Relaxed structures from a DFT study of an ordered monolayer of the carboxylic acid C12H24O2 (R-COOH → RCOO* + ½ H2, R = undecyl) on bare Mo(110)

They can include metastable forms, forms that only their symmetry keeps from distorting, and reference structures, such as a clean host or a free molecule. Many lattices were held, and may come from another functional. Learned potentials proposed many of the starting structures, and made any amorphous part.

A slab (12 C, 23 H, 12 Mo and 2 O atoms), relaxed in rev-vdW-DF2 with the first 6 atoms held:
49
Lattice="0.9076 5.1342 0 -3.6304 2.5671 0 0 0 42" pbc="T T F"
Mo -1.815 1.284 1
Mo -2.723 3.851 1
Mo 0 3.851 1
Mo 0 0 3.223
Mo -0.908 2.567 3.223
Mo -1.815 5.134 3.223
Mo -1.801 1.288 5.436
Mo -0.013 3.841 5.435
Mo -2.722 3.85 5.475
Mo -1.825 5.149 7.541
Mo -3.563 2.55 7.591
Mo -0.892 2.595 7.805
O -0.148 1.18 9.341
O -1.46 4.038 9.335
C -2.538 3.218 9.624
H -2.707 5.926 10.811
H -1.445 2.031 11.004
C -2.401 2.577 10.985
H 0.04 4.772 11.396
C -2.623 6.81 11.47
H -2.286 3.428 11.689
C -2.358 6.382 12.917
H 0.007 2.05 12.971
H -1.4 5.826 12.964
H -0.788 3.529 13.515
H -2.2 7.289 13.535
C 0.17 2.975 13.558
C -3.156 5.177 15.012
H -0.749 0.825 15.11
H -2.19 4.637 15.062
H -1.582 2.298 15.612
H 0.624 3.54 15.596
C -0.612 1.767 15.678
C -0.314 1.44 17.142
H -2.973 3.478 17.21
H -0.613 4.782 17.249
H -0.18 2.383 17.706
H -1.466 6.253 17.72
C -0.493 5.731 17.808
H -1.407 3.612 19.344
C -0.22 5.417 19.28
H 0.759 4.907 19.375
H -1.031 1.229 19.849
H -2.282 5.065 19.821
C -1.307 4.552 19.919
C -1.04 4.231 21.388
H -0.09 3.682 21.509
H -1.842 3.61 21.82
H -0.968 5.153 21.989

A slab (12 C, 23 H, 12 Mo and 2 O atoms), relaxed in rev-vdW-DF2 with the first 6 atoms held:
49
Lattice="0.9076 5.1342 0 -3.6304 2.5671 0 0 0 42" pbc="T T F"
Mo -1.815 1.284 1
Mo -2.723 3.851 1
Mo 0 3.851 1
Mo 0 0 3.223
Mo -0.908 2.567 3.223
Mo -1.815 5.134 3.223
Mo -2.728 3.833 5.436
Mo 0.002 3.864 5.438
Mo -1.813 1.286 5.476
Mo -0.896 2.554 7.556
Mo -1.849 5.183 7.571
Mo -3.603 2.596 7.804
O -0.671 5.355 9.347
O -2.079 2.493 9.378
C -1.589 6.336 9.617
H 0.134 3.404 10.547
C -2.455 6.15 10.858
H -1.921 4.087 11.242
H -2.465 7.121 11.385
C -2.033 5.027 11.808
H -1.046 5.25 12.256
H -0.427 2.045 12.421
C -3.087 4.85 12.903
H -2.599 2.801 13.417
H 0.386 3.246 13.427
C -2.76 3.768 13.932
H -1.799 4.006 14.429
H -0.277 5.949 14.484
C -0.224 1.043 14.988
H -0.38 2.013 15.499
H -2.51 6.691 15.523
C -3.563 2.531 16.031
H -2.601 2.753 16.532
H -1.091 4.752 16.581
C -0.126 4.964 17.083
H 0.269 2.903 17.614
H -0.264 5.937 17.593
C 0.151 3.879 18.125
H -2.507 6.646 18.614
H -1.916 3.587 18.7
C -0.939 3.763 19.191
H -0.581 1.689 19.678
H -1.041 4.731 19.72
C -0.679 2.654 20.211
H 0.299 2.828 20.696
H -2.754 2.353 20.823
C -1.767 2.543 21.278
H -1.848 3.475 21.862
H -1.558 1.723 21.983

A slab (12 C, 23 H, 12 Mo and 2 O atoms), relaxed in rev-vdW-DF2 with the first 6 atoms held:
49
Lattice="0.9076 5.1342 0 -3.6304 2.5671 0 0 0 42" pbc="T T F"
Mo -1.815 1.284 1
Mo -2.723 3.851 1
Mo 0 3.851 1
Mo 0 0 3.223
Mo -0.908 2.567 3.223
Mo -1.815 5.134 3.223
Mo -1.806 1.302 5.436
Mo 0 3.84 5.44
Mo -2.725 3.845 5.476
Mo -0.001 0.007 7.574
Mo -1.778 5.088 7.558
Mo -0.943 2.53 7.793
O -3 4.911 9.311
O -2.407 2.661 9.411
C -2.033 3.972 9.592
H -0.868 5.388 10.622
H -0.265 3.728 10.765
C -1.18 4.339 10.781
H -2.84 4.741 12.144
C -1.858 4.232 12.158
H -2.05 3.173 12.413
H -0.755 5.933 12.867
H 0.052 4.393 13.152
C -0.939 4.889 13.19
C -1.425 4.913 14.638
H -2.425 5.385 14.695
H -1.549 3.881 15.021
H -1.202 1.56 15.077
H 0.559 5.197 15.448
C -0.435 5.685 15.514
C -0.818 5.839 16.984
H -1.81 6.327 17.063
H -0.56 2.503 17.245
H -0.932 4.842 17.454
H -3.331 3.59 17.675
C -0.687 1.524 17.75
C -1.02 1.763 19.222
H -2.002 2.27 19.301
H 0.169 3.561 19.407
H -0.233 5.926 19.739
C 0.043 2.597 19.938
H -2.607 4.653 19.86
C -0.27 2.871 21.41
H -1.243 3.393 21.483
H -2.669 7.232 21.59
H -0.403 1.911 21.942
H -1.847 5.739 22.087
C -2.816 6.265 22.1
H 0.561 3.907 23.152

A slab (24 C, 46 H, 28 Mo and 4 O atoms), relaxed in rev-vdW-DF2 with the first 14 atoms held:
102
Lattice="-9.076 2.5671 0 -0.9076 -5.1342 0 0 0 42" pbc="T T F"
Mo -2.723 -3.851 1
Mo -9.076 -1.284 1
Mo -6.353 -1.284 1
Mo -3.63 -1.284 1
Mo -0.908 -1.284 1
Mo -7.261 1.283 1
Mo -4.538 1.284 1
Mo -7.261 -2.567 3.223
Mo -4.538 -2.567 3.223
Mo -1.815 -2.567 3.223
Mo -8.168 0 3.223
Mo -5.446 0 3.223
Mo -2.723 0 3.223
Mo 0 0 3.223
Mo -5.433 -3.839 5.444
Mo -0.878 -1.274 5.436
Mo -7.262 1.281 5.422
Mo -2.737 -3.839 5.471
Mo -9.078 -1.27 5.477
Mo -6.353 -1.288 5.477
Mo -3.641 -1.302 5.456
Mo -7.297 -2.621 7.559
Mo -1.852 -2.525 7.613
Mo -5.496 -0.009 7.61
Mo -2.726 -0.008 7.555
Mo -0.035 -0.029 7.629
Mo -8.143 0.001 7.703
Mo -4.603 -2.613 7.793
O -3.916 -3.987 9.345
O -1.581 -3.872 9.284
O -7.742 -1.402 9.308
O -5.402 -1.19 9.377
C -2.772 -3.237 9.573
C -6.638 -0.597 9.572
H -1.206 -1.102 10.391
H -6.178 -3.45 10.574
H -7.674 0.869 10.718
H -3.664 -1.76 10.797
C -2.819 -2.466 10.867
C -6.813 0.19 10.859
C -1.545 -1.722 11.244
H -0.734 -2.444 11.447
C -5.604 0.976 11.354
H -4.755 0.288 11.519
H -7.122 -0.548 11.631
H -3.082 -3.189 11.664
H -1.015 -4.645 12.115
H -2.581 -0.1 12.21
H -7.623 -2.651 12.437
H -5.165 -2.023 12.494
C -1.788 -0.832 12.46
C -6.829 -3.395 12.644
C -0.547 -0.093 12.95
H -8.853 1.737 13.247
C -5.617 -2.69 13.252
H -2.196 -1.442 13.288
H -6.348 1.041 13.392
H -4.842 -3.445 13.496
H -2.509 -3.554 13.829
H -9.1 -0.464 13.873
C -1.753 -4.305 14.131
H -6.668 -1.084 14.251
H -4.169 -0.631 14.359
C -5.934 -1.872 14.505
C -9.599 -1.027 14.687
H -1.318 0.24 14.94
H -8.866 -1.783 15.026
C -4.696 -1.227 15.13
H -6.432 -2.517 15.257
H -3.988 -2.022 15.437
H -1.546 -1.865 15.492
H -8.12 1.104 15.646
C -0.844 -2.645 15.841
H -5.669 0.493 16.005
H -3.162 0.798 16.207
C -5.002 -0.328 16.328
C -8.68 0.577 16.445
H -1.382 -3.203 16.631
H -8 -0.211 16.819
C -3.749 0.26 16.976
H -5.573 -0.901 17.086
H -0.549 -0.191 17.196
H -3.102 -0.564 17.333
H -8.033 -2.487 17.406
C -8.982 1.56 17.576
H -5.557 -3.072 17.767
H -3.058 -2.887 18.047
C -4.95 -3.921 18.135
C -7.716 2.148 18.198
H -0.498 -1.516 18.362
H -7.083 1.322 18.571
C -3.688 -3.383 18.809
H -4.668 0.7 18.89
H -9.519 -1.158 18.987
H -3.091 -4.232 19.192
C -8.899 -2.001 19.333
H -4.564 -1.54 19.578
H -7.965 -1.585 19.744
C -3.984 -2.404 19.944
H -9.44 -2.492 20.159
H -3.059 -2.018 20.401
H -4.575 -2.887 20.739

A slab (24 C, 46 H, 28 Mo and 4 O atoms), relaxed in rev-vdW-DF2 with the first 14 atoms held:
102
Lattice="0 7.7012 0 -6.3532 2.5671 0 0 0 42" pbc="T T F"
Mo -1.815 1.284 1
Mo -5.446 3.851 1
Mo -2.723 3.851 1
Mo 0 3.851 1
Mo -3.63 6.418 1
Mo -0.908 6.418 1
Mo -4.538 8.985 1
Mo 0 0 3.223
Mo -3.63 2.567 3.223
Mo -0.908 2.567 3.223
Mo -4.538 5.134 3.223
Mo -1.815 5.134 3.223
Mo -5.446 7.701 3.223
Mo -2.723 7.701 3.223
Mo -6.314 6.418 5.437
Mo -3.663 6.409 5.422
Mo -4.527 9.007 5.441
Mo -1.822 1.283 5.464
Mo -5.433 3.823 5.47
Mo -2.738 3.862 5.468
Mo -0.912 6.42 5.47
Mo -0.874 2.584 7.498
Mo -1.888 5.142 7.521
Mo -5.486 7.714 7.63
Mo -2.787 7.707 7.621
Mo -3.613 2.61 7.709
Mo -4.525 5.126 7.743
Mo -6.333 10.25 7.651
O -2.085 2.482 9.296
O -1.41 7.933 9.269
C -2.405 1.155 9.557
O -5.885 7.469 9.685
O -5.114 5.362 9.792
C -5.75 6.352 10.302
H -4.936 9.607 10.586
C -3.03 8.633 10.916
H -3.429 7.604 10.954
H -1.951 4.555 11.116
H -3.673 2.974 11.212
C -4.092 1.956 11.301
C -0.066 3.635 11.641
H -2.199 0.968 11.653
H -0.451 2.603 11.703
H -0.762 5.682 11.77
C -1.17 4.664 11.893
H -0.133 0.196 12.421
H -5.639 6.278 12.424
C -4.608 9.443 12.723
H -5.044 8.431 12.819
H -3.64 5.539 12.867
H -5.189 3.794 13.034
C -5.639 2.788 13.136
C -1.785 4.512 13.282
H -3.757 1.77 13.434
H -2.248 3.511 13.38
H -2.361 6.588 13.491
C -2.82 5.587 13.61
H -0.981 4.546 14.044
H -1.664 1.116 14.277
C -6.16 2.609 14.56
H -5.222 6.553 14.711
H -0.276 6.745 14.662
H -0.332 2.118 14.865
C -0.804 1.122 14.977
C -3.385 5.45 15.025
H -3.876 4.463 15.131
H -5.306 2.611 15.266
H -3.881 7.541 15.294
C -4.367 6.553 15.415
H -2.545 5.444 15.747
H -3.17 2.039 16.141
C -1.314 0.96 16.408
H -0.381 4.942 16.539
H -1.788 7.668 16.519
H -1.829 3.041 16.703
C -2.301 2.047 16.829
C -4.894 6.416 16.844
H -5.381 5.429 16.964
H -0.452 0.961 17.104
H -5.391 8.506 17.103
C -5.875 7.519 17.239
H -4.039 6.417 17.55
H -4.65 2.972 17.984
C -2.796 1.902 18.269
H -1.88 5.908 18.334
H -3.267 8.609 18.399
H -3.316 3.982 18.54
C -3.787 2.992 18.677
C -0.038 4.837 18.673
H -0.52 3.849 18.815
H -0.547 6.927 18.877
H -1.928 1.916 18.959
C -1.027 5.945 19.039
H -5.534 7.424 19.375
C -4.281 2.849 20.116
H -4.781 9.58 20.269
H -4.998 3.642 20.383
C -1.544 5.858 20.474
H -2.047 4.896 20.66
H -2.267 6.662 20.691
H -3.442 2.901 20.83
H -0.719 5.947 21.199

A slab (24 C, 46 H, 28 Mo and 4 O atoms), relaxed in rev-vdW-DF2 with the first 14 atoms held:
102
Lattice="-9.076 2.5671 0 -0.9076 -5.1342 0 0 0 42" pbc="T T F"
Mo -2.723 -3.851 1
Mo -9.076 -1.284 1
Mo -6.353 -1.284 1
Mo -3.63 -1.284 1
Mo -0.908 -1.284 1
Mo -7.261 1.283 1
Mo -4.538 1.284 1
Mo -7.261 -2.567 3.223
Mo -4.538 -2.567 3.223
Mo -1.815 -2.567 3.223
Mo -8.168 0 3.223
Mo -5.446 0 3.223
Mo -2.723 0 3.223
Mo 0 0 3.223
Mo -6.326 -1.277 5.439
Mo -3.634 -1.287 5.423
Mo -0.895 -1.263 5.441
Mo -2.724 -3.859 5.475
Mo -5.449 -3.836 5.479
Mo -9.081 -1.3 5.452
Mo -7.275 1.293 5.475
Mo -1.857 -2.566 7.558
Mo -7.309 -2.54 7.625
Mo -8.172 -0.013 7.558
Mo -5.474 -0.039 7.63
Mo -2.777 -0.028 7.579
Mo -4.531 -2.583 7.701
Mo -0.053 -0.049 7.801
O -1.702 -3.745 9.338
O -6.153 1.235 9.286
O -4.042 -3.891 9.376
O -8.492 1.137 9.366
C -2.915 -3.115 9.54
C -7.34 1.876 9.595
H -2.192 -1.305 10.35
H -6.68 -1.121 10.409
C -2.895 -2.099 10.662
H -3.889 -1.623 10.725
C -8.26 -2.511 10.908
H -9.101 -1.798 10.874
C -6.966 -1.781 11.252
H -6.142 -2.51 11.365
H -7.593 1.884 11.701
H -1.634 -3.366 11.9
C -2.432 -2.614 12.036
H -5.505 0.435 12.103
H -1.091 -0.952 12.255
H -7.935 -0.211 12.367
C -7.12 -0.947 12.521
H -3.259 -3.121 12.567
C -1.887 -1.439 12.852
C -5.846 -0.214 12.934
H -2.68 -0.673 12.968
H -5.034 -0.951 13.097
H -7.455 -1.595 13.356
H -5.358 -3.09 13.837
H -6.861 1.339 14.048
H -0.511 -2.541 14.111
C -1.32 -1.794 14.225
C -6.035 0.616 14.204
H -0.038 -0.053 14.29
C -5.691 -3.766 14.649
H -2.097 -2.276 14.846
H -3.955 0.647 14.801
C -0.782 -0.555 14.941
H -6.371 -0.049 15.024
H -1.605 0.177 15.066
H -4.293 -1.553 15.58
H -6.721 -2.234 15.779
C -5.898 -2.96 15.931
H -8.358 1.057 16.178
C -0.15 -0.834 16.303
C -4.643 -2.222 16.392
H -8.981 -1.571 16.37
H -3.827 -2.955 16.551
H -5.333 1.497 16.738
H -0.871 -1.38 16.94
C -9.689 -2.125 17.017
H -1.488 -4.023 17.144
H -3.171 -0.074 17.323
H -5.627 -0.646 17.502
C -4.838 -1.405 17.668
C -3.556 -0.716 18.138
H -8.169 -3.043 18.25
H -2.779 -1.486 18.31
C -9.043 -2.374 18.378
H -7.91 -0.531 18.419
H -5.216 -2.063 18.474
H -8.844 2.21 19.026
C -8.599 -1.092 19.081
H -9.478 -0.433 19.227
H -4.507 0.894 19.26
C -3.742 0.113 19.406
H -2.806 0.612 19.707
H -4.073 -0.517 20.248
H -7.035 -1.982 20.277
C -7.918 -1.333 20.428
H -6.791 0.533 20.492
H -8.601 -1.901 21.086
C -7.494 -0.039 21.119
H -8.364 0.609 21.312
H -7 -0.234 22.084

A slab (12 C, 23 H, 16 Mo and 2 O atoms), relaxed in rev-vdW-DF2 with the first 8 atoms held:
53
Lattice="5.4456 0 0 -1.8152 5.1342 0 0 0 42" pbc="T T F"
Mo 0.908 1.284 1
Mo 3.63 1.284 1
Mo 0 3.851 1
Mo 2.723 3.851 1
Mo 0 0 3.223
Mo 2.723 0 3.223
Mo -0.908 2.567 3.223
Mo 1.815 2.567 3.223
Mo -0.016 3.855 5.415
Mo 0.918 1.299 5.458
Mo 3.643 1.276 5.469
Mo 2.731 3.848 5.489
Mo 1.864 2.514 7.643
Mo -0.833 2.558 7.625
Mo 0.791 5.061 7.566
Mo 5.392 0.035 7.717
O 3.906 0.003 9.315
O 3.324 2.281 9.288
C 4.292 1.314 9.544
H 1.268 0.285 10.289
C -0.401 1.546 10.839
H 0.101 2.527 10.77
C 0.607 0.448 11.168
H 3.706 4.625 11.327
H 4.293 1.629 11.65
H 1.267 4.563 11.898
H 2.036 1.717 12.173
C 1.468 0.789 12.382
C 0.619 4.801 12.765
H 0.042 3.879 12.975
H 0.816 1.023 13.247
H 3.092 3.763 13.517
H 3.879 0.926 13.777
C 3.3 0.004 13.979
C 2.442 4.015 14.379
H 1.861 3.098 14.596
H 2.645 0.248 14.838
H -0.559 2.941 15.147
H 0.28 0.132 15.362
C 3.314 4.361 15.587
C 4.249 3.227 16.008
H 3.649 2.327 16.248
H 2.664 4.635 16.44
H 1.24 2.126 16.743
H 0.308 4.46 16.966
C -0.304 3.567 17.202
C 0.615 2.414 17.61
H -0.002 1.526 17.843
H -0.936 3.853 18.065
H 2.141 3.623 18.594
C 1.51 2.744 18.803
H 2.177 1.904 19.054
H 0.908 2.974 19.698

A slab (12 C, 23 H, 16 Mo and 2 O atoms), relaxed in rev-vdW-DF2 with the first 8 atoms held:
53
Lattice="-5.4456 0 0 -0.9076 -5.1342 0 0 0 42" pbc="T T F"
Mo -5.446 -3.851 1
Mo -2.723 -3.851 1
Mo -3.63 -1.284 1
Mo -0.908 -1.284 1
Mo -4.538 -2.567 3.223
Mo -1.815 -2.567 3.223
Mo -2.723 0 3.223
Mo 0 0 3.223
Mo -3.631 -1.296 5.431
Mo -0.878 -1.275 5.446
Mo -5.453 -3.839 5.48
Mo -2.734 -3.84 5.468
Mo -1.847 -2.547 7.623
Mo -2.787 -0.043 7.571
Mo -0.032 -0.039 7.627
Mo -4.524 -2.586 7.708
O -4.034 -3.96 9.341
O -1.688 -3.88 9.283
C -2.883 -3.214 9.545
H -4.619 -1.256 10.271
H -2.091 -1.616 10.72
C -2.864 -2.399 10.821
C -4.217 -1.783 11.166
H -4.94 -2.59 11.391
H -2.534 -3.068 11.641
H -1.531 -5.042 11.937
H -4.445 -5.053 12.015
C -4.139 -0.794 12.327
C -0.072 -0.332 12.799
H -0.658 -1.213 13.131
H -3.596 -1.255 13.176
H -5.845 -3.531 13.577
H -2.927 -3.663 13.664
C -0.921 -4.442 13.932
C -2.295 -4.059 14.484
H -2.815 -4.969 14.843
H -5.741 -4.842 14.754
H -4.173 -2.139 15.247
H -1.66 -2.146 15.27
C -2.235 -3.029 15.612
C -3.613 -2.579 16.096
H -4.199 -3.464 16.412
H -1.663 -3.448 16.463
H -5.459 -0.632 16.803
H -2.942 -0.701 16.942
C -3.562 -1.569 17.243
C -4.944 -1.076 17.676
H -5.563 -1.941 17.979
H -3.044 -2.022 18.111
H -5.2 -4.311 18.533
C -4.892 -0.059 18.815
H -1.361 -4.84 19.092
H -4.431 -0.497 19.716

A slab (12 C, 23 H, 16 Mo and 2 O atoms), relaxed in rev-vdW-DF2 with the first 8 atoms held:
53
Lattice="-5.4456 0 0 -0.9076 -5.1342 0 0 0 42" pbc="T T F"
Mo -5.446 -3.851 1
Mo -2.723 -3.851 1
Mo -3.63 -1.284 1
Mo -0.908 -1.284 1
Mo -4.538 -2.567 3.223
Mo -1.815 -2.567 3.223
Mo -2.723 0 3.223
Mo 0 0 3.223
Mo -3.621 -1.284 5.425
Mo -5.452 -3.836 5.482
Mo -2.745 -3.84 5.475
Mo -0.897 -1.27 5.457
Mo -1.934 -2.585 7.637
Mo -5.416 -0.101 7.583
Mo -4.622 -2.53 7.686
Mo -2.796 -0.017 7.672
O -2.111 -4.226 9.092
O -4.331 -3.798 9.358
C -3.065 -3.232 9.496
H -0.66 -2.843 10.682
H -2.912 -1.446 10.663
C -2.808 -2.534 10.827
H -1.767 -4.997 11.547
C -1.447 -2.853 11.456
H -3.62 -2.825 11.519
H -4.82 -4.803 11.977
C -1.433 -4.181 12.215
H -1.198 -2.041 12.159
C -5.506 -4.525 12.8
H -2.177 -4.125 13.034
H -5.071 -3.62 13.267
H -5.101 -1.408 13.41
H -2.622 -1.238 13.564
C -4.635 -0.505 13.846
C -3.257 -0.874 14.394
H -5.299 -0.2 14.678
H -3.663 -5.097 14.777
H -1.382 -2.842 15.081
H -3.884 -2.802 15.155
C -3.298 -1.928 15.502
C -1.911 -2.395 15.946
H -1.306 -1.516 16.243
H -3.849 -1.525 16.373
H -5.491 -4.327 16.627
H -2.565 -4.27 16.811
C -1.94 -3.401 17.098
C -5.996 -3.891 17.509
H -5.378 -3.026 17.81
H -2.444 -2.944 17.973
H -0.279 -0.663 18.361
C -6.031 -4.915 18.642
H -4.112 -0.134 18.902
H -1.035 -4.486 19.552
